Relaxed structures: GaAs0.5Sb0.5/In0.0625Al0.9375As0.4375Sb0.5625 on InP(001)

Each layer is strained to the substrate's lattice, and an alloy is one quasirandom cell.

A superlattice of the two layers (Al22As25Ga24In2Sb23), relaxed in r2SCAN:
96
Lattice="8.3226 0 0 0 8.3226 0 0 0 35.7368" pbc="T T T"
Ga 4.24 4.193 0.737
Ga 8.26 4.24 0.747
Ga 4.184 8.298 0.814
Ga 8.314 8.263 0.83
Sb 2.083 4.171 2.243
As 6.255 4.185 2.184
As 2.08 8.32 2.197
As 6.252 8.302 2.212
Ga 6.253 2.078 3.582
Ga 6.297 6.242 3.585
Ga 2.079 1.968 3.693
Ga 2.014 6.363 3.678
As 4.199 2.033 5.033
As 8.294 2.049 5.029
As 8.289 6.279 5.048
Sb 4.186 6.265 5.14
Ga 8.319 4.158 6.373
Ga 8.232 0.011 6.478
Ga 4.163 4.014 6.495
Ga 4.274 0.124 6.603
Sb 2.055 0.042 8.032
As 6.29 0.051 8.008
Sb 2.043 4.113 8.019
Sb 6.278 4.127 8.014
Ga 6.247 6.362 9.427
Ga 6.349 1.975 9.547
Ga 2.086 6.235 9.548
Ga 1.962 2.08 9.67
Sb 4.195 2.05 11.08
As 8.275 2.039 11.078
Sb 4.209 6.276 11.08
Sb 8.284 6.266 11.069
Ga 8.201 4.043 12.499
Ga 8.32 0.103 12.603
Ga 4.306 4.156 12.617
Ga 4.159 0.008 12.717
As 2.037 0.045 14.046
As 6.281 0.035 14.033
Sb 2.05 4.13 13.979
As 6.296 4.114 14.071
Ga 1.946 6.322 15.414
Ga 6.362 6.263 15.365
Ga 2.074 2.016 15.544
Ga 6.253 2.041 15.515
Sb 4.169 6.26 16.808
As 0.005 2.046 16.942
As 4.158 2.038 16.926
As 8.302 6.266 16.898
Al 4.179 4.087 18.299
Al 8.301 4.165 18.254
Al 0.059 8.306 18.344
Al 4.09 0.044 18.389
Sb 2.072 4.257 19.838
As 2.07 8.214 19.79
Sb 6.245 4.167 19.933
Sb 6.241 8.321 19.904
In 2.123 1.969 21.384
Al 2.084 6.363 21.438
Al 6.155 2.058 21.509
Al 6.236 6.275 21.543
As 0.022 6.327 22.893
As 4.137 6.301 22.89
As 4.208 2.026 22.987
Sb 8.255 2.048 23.064
Al 4.157 4.182 24.219
Al 0.006 4.339 24.349
Al 4.167 8.298 24.41
Al 8.317 8.191 24.539
Sb 2.124 4.2 25.875
Sb 6.201 4.208 25.893
As 2.119 8.271 25.858
As 6.2 8.263 25.868
Al 6.235 1.944 27.316
Al 2.086 1.963 27.289
Al 2.19 6.347 27.41
Al 6.119 6.367 27.431
Sb 0.016 2.007 28.924
Sb 4.144 2.033 28.931
As 4.148 6.318 28.898
Sb 8.32 6.296 28.907
Al 4.175 4.309 30.319
Al 8.291 4.163 30.444
Al 4.069 8.196 30.485
Al 0.105 8.296 30.613
Sb 2.114 4.296 31.945
Sb 6.186 4.211 32.039
As 2.129 8.173 32.011
Sb 6.202 8.284 32.042
In 2.228 2.011 33.492
Al 6.086 2.072 33.579
Al 2.089 6.317 33.652
Al 6.246 6.267 33.717
Sb 8.255 2.065 35.038
As 0.012 6.278 35.073
As 4.162 6.272 35.076
As 4.241 2.061 35.171
